Relaxed structures: P213 PdGa(100) on Pm-3m TbZn(100)

1 cell of PdGa(100) on 2 of TbZn(100), with [001] along [011]; the film is strained by +2.6% and +2.6% in the plane and −2.1% along its normal. The learned potential PET-MAD placed the film on the substrate, for up to three pairs of terminations. DFT then relaxed up to 6 Å on each side of the interface, with the rest of the substrate held and the rest of the film rigid, and the same atoms of each slab alone.

The interface (10 Ga, 10 Pd, 8 Tb and 8 Zn atoms), relaxed in r2SCAN+rVV10:
36
Lattice="3.5462 3.5462 0 -3.5462 3.5462 0 0 0 38.4" pbc="T T F"
Zn -1.772 5.316 6.946
Zn 1.774 5.316 6.946
Tb -0.002 3.541 8.555
Tb -0.002 7.088 8.555
Zn -1.771 1.774 10.347
Zn -1.771 5.321 10.347
Tb 0 0 12.115
Tb 0 3.546 12.115
Zn -1.773 1.773 13.888
Zn 1.773 1.773 13.888
Tb -3.532 3.536 15.63
Tb -0.024 3.562 15.651
Zn 1.712 1.865 17.409
Zn 1.827 5.243 17.363
Tb -3.493 3.503 19.14
Tb -0.071 3.609 19.156
Pd 1.362 2.183 21.012
Ga 2.125 4.959 21.135
Ga -0.653 4.013 22.049
Pd 0.41 6.645 22.065
Pd 1.47 4.039 23.447
Ga 0.406 1.638 23.493
Pd -1.375 3.274 24.442
Ga -0.251 5.773 24.387
Pd 1.167 2.297 25.83
Ga 2.2 4.726 25.913
Ga -0.722 4.057 26.765
Pd 0.392 6.595 26.833
Pd 1.427 4.06 28.21
Ga 0.383 1.621 28.281
Pd -1.337 3.311 29.129
Ga -0.292 5.818 29.113
Pd 1.13 2.3 30.605
Ga 2.24 4.697 30.808
Ga -0.584 4.198 31.436
Pd 0.507 6.544 31.38

The strained slab of P213 PdGa(100) alone (10 Ga and 10 Pd atoms), relaxed in r2SCAN+rVV10:
20
Lattice="3.5462 3.5462 0 -3.5462 3.5462 0 0 0 24" pbc="T T F"
Ga -1.238 1.353 6.935
Pd 1.106 2.438 6.96
Ga -0.745 4.192 7.505
Pd 0.42 6.601 7.69
Ga 0.422 1.608 9.228
Pd 1.4 4.123 9.187
Ga -0.274 5.849 10.024
Pd -1.362 3.316 10.083
Pd 1.189 2.307 11.517
Ga 2.201 4.762 11.567
Ga -0.703 4.073 12.423
Pd 0.411 6.611 12.491
Ga 0.403 1.637 13.94
Pd 1.446 4.076 13.869
Pd -1.318 3.327 14.788
Ga -0.273 5.834 14.771
Pd 1.149 2.316 16.263
Ga 2.26 4.713 16.466
Pd 0.527 6.56 17.038
Ga -0.564 4.214 17.094

The interface (10 Ga, 10 Pd, 8 Tb and 8 Zn atoms), relaxed in r2SCAN+rVV10:
36
Lattice="3.5462 3.5462 0 -3.5462 3.5462 0 0 0 38.4" pbc="T T F"
Tb -0.003 3.541 7.286
Tb -0.003 7.087 7.286
Zn 1.772 1.773 8.922
Zn 1.772 5.319 8.922
Tb 0 0 10.767
Tb 0 3.546 10.767
Zn -1.773 1.773 12.531
Zn 1.773 1.773 12.531
Tb 0 0 14.304
Tb 0 3.546 14.304
Zn -1.663 1.717 16.043
Zn 1.664 1.846 16.042
Tb 0.08 6.979 17.804
Tb -0.088 3.676 17.85
Zn -1.423 1.568 19.41
Zn 1.505 2.011 19.448
Ga -2.264 3.534 20.837
Pd 0.096 4.767 20.813
Pd -0.318 1.997 21.721
Ga 2.037 3.196 21.682
Pd -2.942 2.975 23.189
Ga -0.44 4.073 23.258
Ga -1.047 1.225 24.084
Pd 1.381 2.234 24.132
Pd 0.398 4.782 25.54
Ga -2.145 3.68 25.604
Pd -0.382 2 26.529
Ga 2.05 3.008 26.461
Pd -2.893 3.011 27.907
Ga -0.391 4.119 27.978
Ga -1.066 1.223 28.809
Pd 1.435 2.262 28.826
Pd 0.356 4.797 30.301
Ga -2.08 3.648 30.504
Pd -0.267 1.949 31.076
Ga 2.189 3.149 31.132
